Relaxed structures from a DFT study of these cases:
- a Ga vacancy with added H near the interface of amorphous SiO2 on amorphous InGaZnO4 (model 2)
- a Ga vacancy near the interface of amorphous SiO2 on amorphous InGaZnO4 (model 2)

They can include metastable forms and reference structures, such as a clean host or a free molecule. Learned potentials proposed many of the starting structures, and made any amorphous part.

A periodic cell (Ga19In20O150Si35Zn20, net moment 1 μB), relaxed in r2SCAN:
244
Lattice="11 0 0 0 11 0 0 0 26.7144" pbc="T T T"
In 0.008 9.032 0.03
In 8.443 5.816 0.114
O 3.529 9.061 0.122
Zn 9.046 1.159 0.232
O 7.008 1.484 0.177
Zn 10.744 3.516 0.603
O 7.242 3.995 0.595
O 6.741 6.94 0.748
O 6.8 9.506 0.922
Zn 5.906 0.201 0.972
O 9.769 10.538 0.99
Ga 2.558 10.52 1.078
Zn 2.685 7.558 1.207
O 9.746 7.788 1.257
Zn 2.378 2.543 1.707
O 3.979 6.244 1.679
O 4.244 0.04 1.793
O 9.559 2.409 1.792
O 1.466 9.167 1.788
O 1.042 4.063 2.007
O 9.111 5.326 2.105
O 1.652 0.841 2.153
In 8.511 9.21 2.249
Zn 10.726 6.558 2.348
Zn 10.595 0.717 2.427
In 7.907 3.43 2.603
In 5.747 6.655 2.582
O 1.51 6.829 2.925
O 3.544 3.315 2.969
In 2.853 5.236 3.167
O 6.599 1.986 3.367
O 7.487 7.645 3.459
Ga 4.561 10.276 3.468
O 8.92 10.815 3.517
Ga 1.647 8.581 3.608
O 6.768 5.076 3.659
O 3.544 8.767 3.748
In 0.068 3.59 3.777
Ga 8.51 5.984 3.835
O 6.341 10.165 3.844
Zn 4.818 2.387 4.037
O 0.168 1.617 4.235
Zn 1.935 0.819 4.264
Ga 7.371 0.646 4.407
O 9.158 4.058 4.397
O 4.451 6.27 4.398
O 10.085 6.754 4.402
O 3.875 0.62 4.525
O 0.876 9.99 4.557
Zn 10.058 0.108 5.122
O 1.546 4.637 5.063
Zn 6.88 8.652 5.155
Ga 5.724 5.178 5.347
Ga 3.718 7.697 5.465
O 1.795 7.767 5.546
O 8.598 1.358 5.639
O 4.577 3.651 5.603
Ga 2.771 3.615 6.121
In 0.241 6.304 6.097
O 5.006 8.982 6.086
O 8.306 9.58 6.103
O 2.354 1.807 6.247
O 6.639 6.78 6.154
O 6.153 0.971 6.326
In 9.025 3.263 6.419
O 7.039 4.266 6.411
Ga 1.034 9.453 6.38
In 4.326 0.037 6.569
O 10.94 10.956 6.897
O 9.543 5.314 7.037
O 3.998 6.548 6.988
Zn 6.128 2.735 7.212
O 2.592 10.003 7.159
Zn 7.874 0.423 7.302
Ga 0.887 1.454 7.339
Ga 7.766 5.844 7.309
O 10.891 2.977 7.386
O 10.874 8.324 7.444
Zn 5.474 7.724 7.574
Ga 9.069 8.856 7.569
O 2.751 4.094 7.889
O 8.041 2.296 8.154
O 1.031 6.09 8.158
Ga 2.917 5.951 8.33
O 8.274 7.408 8.384
O 4.342 0.542 8.71
Zn 0.154 4.396 8.689
O 8.389 10.138 8.78
O 5.327 3.13 8.93
Zn 3.295 2.589 8.988
O 7.182 5.294 9.048
O 1.711 1.257 9.054
Ga 0.674 7.77 9.204
O 2.591 7.872 9.238
In 2.763 10.215 9.202
O 5.402 8.303 9.349
Ga 8.688 2.75 9.813
Ga 5.649 4.729 9.806
Ga 8.75 6.168 9.844
O 4.042 5.722 9.865
O 0.63 9.68 9.938
Zn 9.828 10.607 10.04
O 9.531 4.437 10.057
O 10.046 1.529 10.166
In 5.459 1.455 10.332
O 10.347 7.127 10.306
In 7.126 8.964 10.294
O 1.15 3.836 10.374
Ga 0.786 2.041 10.478
Ga 4.049 7.76 10.577
O 3.719 2.493 10.96
O 7.404 2.246 11.075
O 6.158 10.684 11.122
O 7.855 7.06 11.215
O 3.308 9.579 11.218
O 1.605 6.769 11.533
O 8.791 9.694 11.503
In 3.377 4.398 11.738
O 5.64 4.702 11.698
Zn 0.144 4.913 11.668
In 1.38 10.078 11.873
O 2.875 6.666 11.96
O 1.106 1.139 12.057
O 5.264 7.938 12.07
In 9.651 7.835 12.355
In 7.558 0.328 12.477
Zn 6.9 3.438 12.626
In 6.655 6.412 12.82
O 1.779 4.223 13.017
O 10.625 6.116 13.03
O 0.194 9.042 13.259
In 4.293 9.318 13.285
O 6.232 1.864 13.434
O 7.984 4.764 13.505
In 0.938 2.369 13.703
O 10.154 3.346 13.673
O 9.004 0.576 13.812
O 2.4 10.128 13.829
O 8.131 7.669 13.864
O 5.696 10.533 14.104
Zn 0.953 5.594 14.306
O 5.416 6.094 14.37
Si 9.069 4.128 14.561
Si 1.015 9.646 14.559
Si 5.613 1.05 14.698
O 4.098 1.506 15.038
O 0.149 10.907 15.092
Si 9.499 10.951 15.189
O 3.854 8.033 15.277
Si 8.009 8.144 15.409
O 1.762 2.718 15.453
O 8.164 3.18 15.526
O 8.856 9.51 15.529
Si 5.228 7.111 15.568
O 9.867 5.103 15.665
O 2.033 6.11 15.701
O 6.411 8.217 15.722
O 1.277 8.621 15.739
O 6.542 1.204 16.024
Si 3.235 2.5 16.006
Si 2.457 7.568 16.126
O 4.109 3.858 16.18
O 9.17 0.909 16.437
Si 7.919 1.923 16.507
O 8.598 7.151 16.532
O 4.998 6.285 16.927
Si 9.408 5.867 17.059
Si 4.681 4.765 17.379
O 3.037 1.831 17.458
O 2.806 7.836 17.667
O 6.024 4.125 17.96
O 8.494 4.939 18
O 10.602 6.364 18.039
O 7.871 2.376 18.053
O 0.718 0.755 18.359
Si 7.469 3.845 18.586
O 3.642 4.824 18.609
Si 1.997 1.755 18.667
O 1.383 3.168 19.164
Si 2.701 7.985 19.262
O 9.899 9.778 19.26
Si 10.872 0.064 19.56
Si 10.919 6.613 19.624
O 1.206 7.578 19.713
O 3.131 9.476 19.692
O 2.917 1.131 19.85
O 3.701 7.007 20.049
Si 3.816 5.406 20.111
O 7.457 3.872 20.201
O 9.926 1.147 20.332
O 0.158 5.173 20.354
O 9.755 7.443 20.42
Si 1.255 3.984 20.559
Si 9.318 8.993 20.601
O 1.003 10.586 20.636
Si 2.604 10.724 20.568
O 5.253 5.144 20.735
O 2.651 4.697 20.977
O 7.722 9.043 20.958
Si 6.514 4.423 21.398
O 0.941 2.89 21.721
Si 9.397 0.604 21.772
O 9.84 9.995 21.829
O 7.775 0.547 21.86
O 3.221 10.81 22.036
Si 7.236 10.026 22.188
O 5.932 3.191 22.276
O 7.292 5.485 22.311
O 5.637 9.916 22.268
O 10.034 1.532 22.927
Si 4.446 10.675 23.049
Si 0.46 2.287 23.135
O 9.606 5.009 23.407
O 8.805 7.427 23.368
Si 8.249 5.905 23.54
O 5.037 1.079 23.584
Si 5.39 2.643 23.671
O 7.827 9.755 23.686
O 1.382 1.242 23.999
O 4.004 3.363 24.189
O 0.476 3.496 24.194
O 0.944 6.018 24.271
O 3.877 9.879 24.324
Si 8.866 8.703 24.365
Si 10.779 4.905 24.486
O 6.53 2.928 24.8
O 3.24 7.332 24.804
O 10.311 9.204 24.813
O 7.579 5.687 24.967
Si 2.066 6.37 25.38
Si 4.011 8.656 25.352
O 5.596 8.342 25.453
Si 1.215 1.28 25.624
Si 3.485 3.524 25.71
O 8.171 8.254 25.792
O 2.759 4.954 25.905
O 10.253 4.911 26.045
O 10.8 1.841 26.187
O 2.399 2.361 26.236
O 1.544 10.821 26.241
Si 6.393 2.954 26.414
Si 6.752 8.283 26.548
O 1.314 7.152 26.583
O 4.773 3.186 26.686

A periodic cell (Ga19In20O150Si35Zn20, net moment 1 μB), relaxed in r2SCAN:
244
Lattice="11 0 0 0 11 0 0 0 26.7144" pbc="T T T"
In 0.008 9.03 0.027
In 8.443 5.801 0.1
O 3.538 9.047 0.129
Zn 9.051 1.159 0.232
O 7.013 1.476 0.17
Zn 10.752 3.514 0.593
O 7.249 3.985 0.591
O 6.748 6.926 0.747
O 6.804 9.495 0.913
Zn 5.91 0.189 0.958
O 9.771 10.539 0.991
Ga 2.564 10.509 1.077
Zn 2.683 7.544 1.2
O 9.749 7.794 1.26
Zn 2.392 2.534 1.694
O 3.981 6.233 1.672
O 4.251 0.036 1.788
O 9.569 2.412 1.795
O 1.467 9.159 1.782
O 1.056 4.056 1.992
O 1.661 0.835 2.15
O 9.116 5.323 2.097
Zn 10.725 6.561 2.344
In 8.51 9.211 2.251
Zn 10.603 0.711 2.422
In 7.907 3.423 2.602
In 5.746 6.648 2.577
O 1.512 6.82 2.918
O 3.548 3.304 2.966
In 2.852 5.224 3.156
O 6.604 1.985 3.377
O 7.487 7.639 3.455
Ga 4.566 10.268 3.461
O 8.918 10.814 3.52
Ga 1.651 8.574 3.6
In 0.061 3.583 3.748
O 6.77 5.069 3.652
O 3.549 8.758 3.739
Ga 8.511 5.98 3.827
O 6.346 10.16 3.84
Zn 4.819 2.38 4.038
O 0.172 1.615 4.227
Zn 1.941 0.82 4.26
Ga 7.368 0.644 4.426
O 9.163 4.058 4.392
O 4.45 6.256 4.393
O 10.083 6.757 4.396
O 3.88 0.609 4.526
O 0.885 9.987 4.547
Zn 10.064 0.107 5.112
O 1.539 4.63 5.05
Zn 6.888 8.646 5.147
Ga 5.727 5.165 5.34
Ga 3.717 7.683 5.457
O 1.796 7.759 5.536
O 8.615 1.362 5.644
O 4.572 3.644 5.606
Ga 2.762 3.616 6.113
In 0.241 6.288 6.083
O 6.641 6.768 6.146
O 5.011 8.964 6.072
O 8.301 9.58 6.108
O 2.339 1.81 6.235
O 6.174 0.953 6.309
In 9.039 3.267 6.419
O 7.043 4.256 6.402
Ga 1.042 9.452 6.367
In 4.347 0.007 6.556
O 10.945 10.955 6.885
O 9.544 5.309 7.033
O 3.995 6.538 6.986
Zn 6.147 2.718 7.199
O 2.602 9.982 7.156
Zn 7.899 0.417 7.309
Ga 0.873 1.462 7.329
Ga 7.77 5.837 7.301
O 10.886 2.986 7.429
O 10.879 8.332 7.433
Zn 5.484 7.708 7.559
Ga 9.071 8.859 7.573
O 2.727 4.076 7.891
O 1.026 6.08 8.135
O 8.054 2.292 8.153
Ga 2.913 5.947 8.328
O 8.289 7.398 8.367
O 4.337 0.562 8.67
Zn 0.204 4.394 8.735
O 8.407 10.133 8.793
Zn 3.342 2.526 8.896
O 5.353 3.128 8.914
O 1.699 1.261 9.038
O 7.205 5.287 9.046
Ga 0.67 7.783 9.166
In 2.74 10.245 9.192
O 2.571 7.838 9.251
O 5.414 8.296 9.325
Ga 8.689 2.736 9.815
Ga 5.666 4.725 9.801
Ga 8.776 6.186 9.828
O 4.02 5.672 9.86
O 0.647 9.694 9.966
O 9.531 4.433 10.11
Zn 9.836 10.602 10.068
O 10.058 1.533 10.177
In 5.472 1.454 10.321
O 10.382 7.141 10.289
In 7.12 8.952 10.333
Ga 0.805 2.041 10.477
O 1.126 3.857 10.487
Ga 4.061 7.827 10.56
O 3.694 2.434 10.886
O 7.405 2.26 11.075
O 6.2 10.704 11.09
O 7.89 7.061 11.205
O 3.327 9.617 11.175
O 8.805 9.69 11.53
In 3.296 4.347 11.582
O 5.628 4.703 11.682
Zn 10.82 4.701 11.787
O 2.882 6.744 11.835
In 1.43 10.141 11.897
O 5.335 8.004 12.022
O 1.125 1.189 12.074
In 9.707 7.842 12.353
In 7.567 0.34 12.481
Zn 6.858 3.443 12.625
In 6.655 6.424 12.788
O 10.82 6.192 12.931
O 2.688 7.312 13.006
O 1.986 4.234 13.113
O 0.256 9.065 13.268
O 6.202 1.854 13.407
O 8.006 4.778 13.433
In 4.272 9.237 13.351
O 10.223 3.478 13.511
In 1.015 2.447 13.709
O 9.05 0.672 13.768
O 8.175 7.621 13.848
O 2.438 10.207 13.845
Zn 1.271 5.808 14.116
O 5.679 10.524 14.1
O 5.406 6.168 14.344
Si 9.103 4.163 14.489
Si 1.063 9.694 14.572
Si 5.599 1.044 14.686
O 4.098 1.518 15.054
O 0.17 10.944 15.074
Si 9.528 10.996 15.133
O 8.235 3.122 15.384
O 3.921 8.089 15.378
Si 8.069 8.159 15.373
O 8.857 9.558 15.396
O 1.715 2.619 15.529
O 9.82 5.109 15.64
Si 5.277 7.125 15.598
O 6.484 8.202 15.742
O 2.055 6.177 15.755
O 1.355 8.707 15.779
O 6.556 1.231 15.991
Si 3.219 2.486 16.032
O 4.037 3.882 16.18
Si 2.5 7.623 16.189
O 9.179 0.899 16.415
Si 7.949 1.937 16.443
O 8.748 7.259 16.518
O 5.072 6.253 16.931
Si 9.399 5.884 17.03
Si 4.646 4.758 17.383
O 3.074 1.828 17.498
O 2.854 7.857 17.732
O 8.34 5.044 17.906
O 7.93 2.448 17.971
O 5.939 4.025 17.978
O 10.587 6.263 18.069
O 0.735 0.738 18.377
Si 7.432 3.872 18.537
O 3.608 4.888 18.61
Si 2.01 1.743 18.686
O 1.386 3.157 19.172
Si 2.693 7.983 19.323
O 9.915 9.758 19.269
Si 10.875 0.054 19.572
Si 10.91 6.578 19.637
O 1.184 7.565 19.709
O 3.118 9.47 19.766
O 2.92 1.129 19.881
Si 3.809 5.404 20.132
O 3.67 7.005 20.139
O 7.469 3.888 20.156
O 9.909 1.129 20.331
O 0.173 5.157 20.396
O 9.742 7.419 20.419
Si 1.265 3.961 20.573
Si 9.316 8.973 20.601
Si 2.594 10.733 20.615
O 5.262 5.132 20.715
O 0.992 10.603 20.676
O 2.67 4.653 20.996
O 7.716 9.028 20.952
Si 6.532 4.42 21.37
O 0.942 2.858 21.724
Si 9.389 0.585 21.774
O 9.828 9.974 21.835
O 7.767 0.53 21.863
O 3.211 10.832 22.081
Si 7.228 10.008 22.184
O 5.963 3.19 22.261
O 7.308 5.484 22.286
O 5.627 9.905 22.263
O 10.027 1.512 22.93
Si 0.454 2.265 23.136
Si 4.457 10.678 23.063
O 9.61 4.994 23.396
O 8.823 7.416 23.364
Si 8.257 5.895 23.525
O 5.072 1.077 23.582
Si 5.416 2.645 23.656
O 7.812 9.73 23.684
O 1.377 1.224 24
O 4.024 3.358 24.174
O 0.476 3.481 24.191
O 0.948 6.005 24.26
Si 8.867 8.692 24.36
O 3.902 9.891 24.35
Si 10.783 4.893 24.475
O 6.55 2.93 24.793
O 3.236 7.337 24.794
O 10.306 9.209 24.813
O 7.58 5.676 24.95
Si 2.068 6.364 25.369
Si 4.018 8.649 25.356
O 5.599 8.316 25.454
Si 1.222 1.27 25.624
Si 3.497 3.518 25.693
O 8.177 8.233 25.788
O 2.771 4.948 25.887
O 10.255 4.904 26.034
O 10.81 1.834 26.192
O 2.41 2.355 26.223
O 1.55 10.812 26.242
Si 6.401 2.947 26.405
Si 6.758 8.267 26.545
O 1.315 7.141 26.573
O 4.781 3.179 26.674

A periodic cell (Ga19In20O150Si35Zn20, charge -1), relaxed in r2SCAN:
244
Lattice="11 0 0 0 11 0 0 0 26.7144" pbc="T T T"
In 10.996 9.039 0.048
In 8.416 5.789 0.102
O 3.526 9.059 0.137
Zn 9.03 1.16 0.235
O 6.99 1.467 0.162
Zn 10.726 3.517 0.618
O 7.23 3.978 0.585
O 6.732 6.927 0.752
O 6.806 9.5 0.919
Zn 5.907 0.192 0.999
O 9.76 10.548 0.997
Ga 2.55 10.526 1.092
Zn 2.672 7.558 1.218
O 9.74 7.811 1.279
Zn 2.361 2.553 1.727
O 3.977 6.251 1.68
O 4.237 0.045 1.799
O 9.527 2.409 1.774
O 1.455 9.173 1.789
O 1.022 4.066 2.015
O 9.092 5.33 2.091
O 1.645 0.849 2.155
In 8.504 9.227 2.277
Zn 10.577 0.736 2.438
Zn 10.713 6.564 2.353
In 7.893 3.43 2.614
In 5.738 6.666 2.595
O 3.557 3.339 2.942
O 1.507 6.837 2.91
In 2.853 5.25 3.183
O 6.584 1.995 3.38
O 7.481 7.65 3.463
Ga 4.552 10.286 3.48
O 8.898 10.844 3.527
Ga 1.638 8.587 3.614
O 6.756 5.082 3.661
O 3.535 8.776 3.74
In 0.069 3.619 3.808
Ga 8.502 5.983 3.837
O 6.337 10.18 3.835
Zn 4.802 2.41 4.047
O 0.15 1.635 4.217
Zn 1.921 0.844 4.291
O 9.142 4.066 4.386
O 4.443 6.286 4.402
O 10.087 6.749 4.384
O 3.867 0.637 4.531
Ga 7.341 0.67 4.465
O 0.867 10.008 4.545
Zn 10.043 0.116 5.125
O 1.544 4.669 5.059
Zn 6.882 8.664 5.158
Ga 5.711 5.185 5.36
Ga 3.706 7.71 5.474
O 1.786 7.783 5.528
O 4.547 3.676 5.597
O 8.618 1.385 5.657
Ga 2.754 3.659 6.149
In 0.217 6.329 6.116
O 5.009 8.993 6.064
O 8.314 9.588 6.092
O 2.305 1.859 6.215
O 6.626 6.788 6.151
O 6.189 0.983 6.287
In 9.015 3.295 6.434
O 7.017 4.271 6.418
Ga 1.031 9.48 6.371
In 4.361 0.043 6.558
O 10.95 10.987 6.885
O 9.506 5.338 6.995
O 3.979 6.561 6.994
O 2.609 10.01 7.125
Zn 7.915 0.443 7.339
Ga 0.859 1.504 7.337
Zn 6.143 2.734 7.256
Ga 7.743 5.859 7.324
O 10.882 3.033 7.401
O 10.868 8.347 7.409
Zn 5.473 7.731 7.564
Ga 9.055 8.874 7.583
O 2.737 4.138 7.917
O 1.005 6.094 8.14
O 8.035 2.314 8.164
Ga 2.902 6.016 8.374
O 8.303 7.402 8.375
O 4.334 0.663 8.625
Zn 0.206 4.396 8.77
O 8.41 10.152 8.784
O 5.333 3.191 8.945
O 1.69 1.299 9.034
Zn 3.306 2.618 8.974
O 7.172 5.327 9.061
Ga 0.664 7.813 9.169
O 2.559 7.863 9.23
In 2.739 10.326 9.151
O 5.392 8.336 9.309
Ga 8.684 2.745 9.832
Ga 5.635 4.783 9.845
Ga 8.8 6.177 9.835
O 4.002 5.779 9.94
O 0.64 9.693 9.931
O 9.525 4.428 10.077
Zn 9.822 10.581 10.093
O 10.037 1.518 10.173
In 5.433 1.495 10.346
O 10.397 7.149 10.294
In 7.065 8.916 10.414
Ga 0.79 1.991 10.527
O 1.097 3.805 10.463
Ga 4.038 7.866 10.574
O 3.696 2.526 10.936
O 6.225 10.755 11.04
O 7.403 2.278 11.093
O 3.428 9.821 11.054
O 7.932 7.023 11.224
O 8.787 9.666 11.536
In 3.299 4.43 11.727
O 5.65 4.717 11.717
Zn 10.924 4.605 11.872
In 1.501 9.97 11.859
O 5.491 8.054 11.957
O 1.074 1.041 12.071
O 2.868 7.682 12.133
In 7.577 0.353 12.445
In 9.712 7.794 12.363
O 2.769 6.319 12.638
Zn 6.847 3.429 12.653
In 6.682 6.411 12.795
O 10.727 6.106 12.98
O 1.803 4.014 13.083
O 0.238 9.027 13.272
In 4.27 9.139 13.308
O 6.198 1.82 13.42
O 7.986 4.75 13.485
O 10.15 3.343 13.559
O 9 0.601 13.81
In 0.911 2.24 13.763
O 2.442 10.154 13.828
O 8.171 7.63 13.873
Zn 1.337 5.762 14.01
O 5.634 10.473 14.074
O 5.453 6.167 14.364
Si 9.078 4.103 14.52
Si 1.059 9.672 14.548
Si 5.588 0.979 14.676
O 0.171 10.944 15.042
O 4.104 1.486 15.076
Si 9.521 10.947 15.162
O 3.906 8.053 15.343
O 8.176 3.091 15.431
Si 8.063 8.129 15.405
O 1.7 2.532 15.548
O 8.909 9.497 15.492
Si 5.28 7.124 15.605
O 9.808 5.032 15.675
O 2.014 6.167 15.707
O 6.476 8.212 15.781
O 1.346 8.716 15.786
O 6.556 1.127 15.986
Si 3.208 2.454 16.031
Si 2.476 7.599 16.146
O 4.006 3.87 16.168
O 9.187 0.875 16.434
Si 7.921 1.875 16.454
O 8.687 7.174 16.54
O 5.054 6.243 16.933
Si 9.385 5.82 17.043
Si 4.632 4.743 17.364
O 3.096 1.833 17.524
O 2.84 7.818 17.697
O 7.868 2.368 17.992
O 5.928 4.01 17.958
O 8.364 4.963 17.954
O 10.57 6.242 18.075
O 0.737 0.739 18.378
Si 7.407 3.811 18.539
O 3.605 4.867 18.606
Si 2.014 1.744 18.691
O 1.382 3.154 19.181
Si 2.681 7.973 19.28
O 9.899 9.762 19.267
Si 10.87 0.05 19.564
Si 10.903 6.573 19.631
O 1.173 7.566 19.688
O 3.105 9.466 19.713
O 2.905 1.123 19.9
Si 3.807 5.405 20.117
O 3.656 7.005 20.114
O 7.426 3.83 20.162
O 9.915 1.129 20.334
O 0.178 5.162 20.409
O 9.742 7.42 20.422
Si 1.268 3.964 20.579
Si 9.312 8.973 20.602
Si 2.585 10.708 20.596
O 5.262 5.155 20.709
O 0.984 10.575 20.662
O 2.676 4.654 20.995
O 7.714 9.028 20.96
Si 6.512 4.409 21.366
O 0.946 2.862 21.732
Si 9.392 0.585 21.775
O 9.827 9.974 21.836
O 7.769 0.531 21.869
O 3.199 10.769 22.065
Si 7.232 10.009 22.194
O 5.913 3.2 22.265
O 7.315 5.46 22.275
O 5.631 9.905 22.275
O 10.028 1.516 22.93
Si 0.454 2.27 23.143
Si 4.441 10.664 23.059
O 9.611 4.997 23.4
O 8.803 7.411 23.363
Si 8.249 5.885 23.522
O 5.025 1.082 23.561
Si 5.376 2.646 23.659
O 7.817 9.732 23.692
O 1.373 1.227 24.008
O 3.991 3.362 24.185
O 0.474 3.487 24.195
O 0.942 6.01 24.274
Si 8.861 8.681 24.369
O 3.893 9.887 24.353
Si 10.777 4.896 24.487
O 6.518 2.918 24.789
O 3.232 7.338 24.808
O 10.302 9.188 24.822
O 7.566 5.662 24.942
Si 2.06 6.372 25.386
Si 4.011 8.654 25.371
O 5.593 8.327 25.465
Si 1.206 1.277 25.635
Si 3.474 3.521 25.709
O 8.166 8.219 25.791
O 2.758 4.955 25.904
O 10.241 4.904 26.04
O 10.791 1.841 26.188
O 2.387 2.363 26.233
O 1.539 10.819 26.248
Si 6.38 2.938 26.405
O 1.306 7.151 26.584
Si 6.752 8.271 26.558
O 4.764 3.176 26.677

A periodic cell (Ga19In20O150Si35Zn20, charge -1), relaxed in r2SCAN:
244
Lattice="11 0 0 0 11 0 0 0 26.7144" pbc="T T T"
In 10.983 9.033 0.035
In 8.419 5.804 0.109
O 3.509 9.047 0.118
Zn 9.024 1.159 0.233
O 6.99 1.475 0.159
Zn 10.718 3.516 0.611
O 7.219 3.989 0.593
O 6.718 6.93 0.747
O 6.787 9.501 0.912
Zn 5.899 0.2 0.981
O 9.749 10.542 0.993
Ga 2.54 10.514 1.079
Zn 2.656 7.546 1.198
O 9.721 7.8 1.262
Zn 2.357 2.544 1.714
O 3.965 6.246 1.669
O 4.229 0.035 1.778
O 9.519 2.411 1.772
O 1.444 9.162 1.774
O 1.018 4.056 2.005
O 1.642 0.84 2.143
O 9.086 5.329 2.094
In 8.486 9.222 2.266
Zn 10.569 0.729 2.424
Zn 10.695 6.569 2.358
In 7.881 3.428 2.612
In 5.725 6.657 2.59
O 3.552 3.337 2.924
O 1.494 6.831 2.896
In 2.837 5.243 3.166
O 6.574 1.988 3.37
O 7.468 7.646 3.457
Ga 4.543 10.279 3.457
O 8.872 10.838 3.516
Ga 1.631 8.578 3.6
O 6.744 5.079 3.664
O 3.525 8.774 3.738
In 0.051 3.61 3.791
Ga 8.488 5.982 3.84
O 6.319 10.17 3.843
Zn 4.792 2.409 4.034
O 0.131 1.625 4.192
Zn 1.909 0.837 4.276
O 9.131 4.07 4.383
O 4.427 6.279 4.393
O 10.072 6.756 4.383
O 3.862 0.633 4.509
Ga 7.324 0.668 4.466
O 0.842 9.995 4.52
O 1.52 4.675 5.037
Zn 10.025 0.106 5.1
Zn 6.874 8.654 5.158
Ga 5.69 5.183 5.364
Ga 3.693 7.694 5.472
O 1.776 7.772 5.52
O 8.619 1.393 5.645
O 4.53 3.67 5.584
Ga 2.732 3.664 6.117
In 0.202 6.327 6.117
O 6.612 6.785 6.148
O 5 8.969 6.073
O 8.304 9.585 6.091
O 2.259 1.872 6.154
O 6.202 0.974 6.265
Ga 1.008 9.471 6.343
In 8.993 3.308 6.425
O 6.994 4.27 6.429
In 4.378 0.017 6.514
O 10.926 10.983 6.864
O 9.483 5.353 6.99
O 3.98 6.527 6.986
O 2.59 10.032 7.056
Zn 7.94 0.445 7.328
Ga 0.82 1.521 7.278
Zn 6.146 2.712 7.259
Ga 7.725 5.866 7.327
O 10.855 3.051 7.389
O 10.862 8.34 7.402
Zn 5.447 7.719 7.58
Ga 9.055 8.871 7.578
O 2.703 4.117 7.89
O 0.993 6.085 8.148
O 8.043 2.314 8.162
Ga 2.892 6.006 8.373
O 8.268 7.418 8.38
O 4.32 0.69 8.544
Zn 0.22 4.384 8.771
O 8.424 10.154 8.783
Zn 3.337 2.577 8.877
O 1.651 1.33 8.971
O 5.353 3.165 8.957
O 7.174 5.324 9.071
In 2.662 10.386 9.07
Ga 0.677 7.815 9.18
O 2.574 7.875 9.154
O 5.404 8.28 9.341
Ga 8.678 2.754 9.835
Ga 5.642 4.767 9.845
Ga 8.779 6.203 9.844
O 3.944 5.64 9.933
O 0.649 9.702 9.926
O 9.525 4.449 10.094
Zn 9.848 10.578 10.089
O 10.027 1.524 10.184
In 5.413 1.428 10.324
O 10.368 7.174 10.28
In 7.09 8.921 10.383
Ga 0.79 1.976 10.5
O 1.091 3.804 10.5
Ga 3.982 8.072 10.604
O 3.657 2.415 10.871
O 3.474 9.964 10.91
O 6.292 10.749 11.024
O 7.39 2.297 11.088
O 7.899 7.049 11.239
O 8.806 9.672 11.534
In 3.305 4.337 11.554
O 5.616 4.715 11.731
O 2.442 7.651 11.736
Zn 10.851 4.713 11.813
In 1.602 9.915 11.858
O 5.353 8.069 12.003
O 1.135 1.07 12.053
In 7.636 0.384 12.428
In 9.726 7.858 12.38
Zn 6.843 3.431 12.661
In 6.641 6.448 12.809
O 10.812 6.204 12.951
O 1.987 4.291 13.051
O 2.848 7.386 13.133
O 0.257 9.094 13.296
O 6.226 1.793 13.414
O 10.225 3.465 13.491
O 7.992 4.782 13.457
In 1.038 2.431 13.616
In 4.288 9.017 13.581
O 9.079 0.665 13.77
O 2.497 10.188 13.825
Zn 1.476 6.036 13.935
O 8.166 7.647 13.885
O 5.658 10.45 14.149
O 5.441 6.315 14.421
Si 9.114 4.147 14.482
Si 1.111 9.718 14.561
Si 5.621 0.975 14.693
Si 9.589 0.003 15.127
O 4.14 1.512 15.069
O 0.23 10.98 15.075
O 1.755 2.646 15.427
O 8.227 3.092 15.352
Si 8.135 8.172 15.416
O 8.937 9.562 15.424
O 4.003 8.134 15.621
O 9.81 5.052 15.673
O 2.077 6.226 15.716
Si 5.358 7.161 15.755
O 1.424 8.785 15.82
O 6.58 8.217 15.912
O 6.588 1.183 15.998
Si 3.228 2.491 15.991
O 4.051 3.885 16.185
Si 2.499 7.641 16.245
O 9.225 0.906 16.411
Si 7.973 1.916 16.425
O 8.866 7.266 16.528
Si 9.411 5.85 17.042
O 5.161 6.206 17.03
Si 4.658 4.718 17.415
O 3.015 1.836 17.455
O 2.764 7.778 17.821
O 8.278 5.068 17.897
O 7.97 2.45 17.953
O 5.913 3.932 18.03
O 10.584 6.175 18.126
O 0.703 0.706 18.37
Si 7.431 3.851 18.534
O 3.594 4.858 18.622
Si 1.978 1.718 18.655
O 1.351 3.121 19.175
O 9.907 9.715 19.283
Si 2.642 7.931 19.403
Si 10.85 0.028 19.571
Si 10.877 6.523 19.688
O 2.912 1.084 19.824
O 1.137 7.522 19.818
O 3.084 9.415 19.841
Si 3.792 5.354 20.149
O 7.484 3.87 20.16
O 3.631 6.951 20.204
O 9.871 1.096 20.324
O 9.69 7.373 20.437
O 0.15 5.106 20.457
Si 1.246 3.909 20.586
Si 9.289 8.936 20.609
Si 2.573 10.727 20.619
O 5.253 5.089 20.715
O 0.97 10.612 20.689
O 2.661 4.582 21.006
O 7.687 9.006 20.953
Si 6.532 4.389 21.367
O 0.931 2.791 21.722
Si 9.361 0.556 21.771
O 9.8 9.945 21.84
O 7.739 0.507 21.857
O 3.2 10.889 22.077
Si 7.197 9.989 22.181
O 5.963 3.155 22.258
O 7.286 5.462 22.292
O 5.595 9.896 22.255
O 9.995 1.485 22.928
Si 0.425 2.232 23.139
Si 4.436 10.679 23.063
O 9.588 4.987 23.396
O 8.796 7.407 23.364
Si 8.234 5.884 23.529
O 5.075 1.058 23.609
Si 5.409 2.631 23.66
O 7.78 9.715 23.682
O 1.344 1.198 24.008
O 4.011 3.342 24.165
O 0.447 3.464 24.172
O 0.931 5.986 24.256
O 3.861 9.871 24.327
Si 8.84 8.683 24.362
Si 10.762 4.878 24.474
O 6.539 2.938 24.792
O 3.221 7.323 24.791
O 10.278 9.2 24.814
O 7.561 5.671 24.954
Si 2.05 6.354 25.366
Si 3.993 8.644 25.352
O 5.577 8.327 25.452
Si 1.195 1.264 25.632
Si 3.477 3.504 25.685
O 8.149 8.227 25.787
O 2.754 4.937 25.876
O 10.231 4.894 26.029
O 10.787 1.837 26.192
O 2.389 2.347 26.211
O 1.522 10.805 26.243
Si 6.382 2.948 26.405
O 1.294 7.135 26.563
Si 6.732 8.271 26.55
O 4.761 3.169 26.663
